Relaxed crystal structures

CsRbNaSb (P-3m1), relaxed in HSEsol:
{"group": "P-3m1", "cell": {"a": 5.698, "c": 11.944}, "sites": [["Cs", "2d", "1/3", "2/3", 0.0906], ["Rb", "2d", "1/3", "2/3", 0.4159], ["Na", "2c", 0, 0, 0.2642], ["Sb", "2d", "1/3", "2/3", 0.7403]]}

Cs2AgSb (Cmcm), relaxed in HSEsol:
{"group": "Cmcm", "cell": {"a": 11.49, "b": 8.425, "c": 6.73}, "sites": [["Cs", "8g", 0.1681, 0.6536, 0.25], ["Ag", "4a", 0, 0, 0], ["Sb", "4c", 0, 0.2463, 0.25]]}

K3Au3Sb2 (R-3m), relaxed in HSEsol:
{"group": "R-3m", "cell": {"a": 6.194, "c": 21.555}, "sites": [["K", "3b", 0, 0, 0.5], ["K", "6c", 0, 0, 0.0815], ["Au", "9e", 0.5, 0, 0], ["Sb", "6c", 0, 0, 0.2423]]}

K5CuSb2 (R-3m), relaxed in HSEsol:
{"group": "R-3m", "cell": {"a": 5.89, "c": 27.949}, "sites": [["Cu", "3a", 0, 0, 0], ["Sb", "6c", 0, 0, 0.0884], ["K", "6c", 0, 0, 0.2163], ["K", "6c", 0, 0, 0.3656], ["K", "3b", 0, 0, 0.5]]}

K2BaSbH (P4/mbm), relaxed in HSEsol:
{"group": "P4/mbm", "cell": {"a": 7.299, "c": 5.764}, "sites": [["K", "4g", 0.2095, 0.7095, 0], ["Ba", "2b", 0, 0, 0.5], ["Sb", "2c", 0, 0.5, 0.5], ["H", "2a", 0, 0, 0]]}

Na2BaSbH (P4/mbm), relaxed in HSEsol:
{"group": "P4/mbm", "cell": {"a": 7.012, "c": 5.413}, "sites": [["Na", "4g", 0.1797, 0.6797, 0], ["Ba", "2b", 0, 0, 0.5], ["Sb", "2c", 0, 0.5, 0.5], ["H", "2a", 0, 0, 0]]}

Cs2CuSb (Cmme), relaxed in HSEsol:
{"group": "Cmme", "cell": {"a": 11.944, "b": 7.119, "c": 7.48}, "sites": [["Cs", "8n", 0.1615, 0.25, 0.7225], ["Cu", "4c", 0, 0, 0], ["Sb", "4g", 0, 0.25, 0.2346]]}

Cs2CuSb (Cmcm), relaxed in HSEsol:
{"group": "Cmcm", "cell": {"a": 6.307, "b": 14.248, "c": 7.087}, "sites": [["Cs", "4c", 0, 0.2299, 0.25], ["Cs", "4c", 0, 0.5647, 0.25], ["Cu", "4a", 0, 0, 0], ["Sb", "4c", 0, 0.8792, 0.25]]}

Cs2AgSb (Cmcm), relaxed in HSEsol:
{"group": "Cmcm", "cell": {"a": 6.408, "b": 14.674, "c": 7.209}, "sites": [["Cs", "4c", 0, 0.233, 0.25], ["Cs", "4c", 0, 0.5669, 0.25], ["Ag", "4a", 0, 0, 0], ["Sb", "4c", 0, 0.8687, 0.25]]}
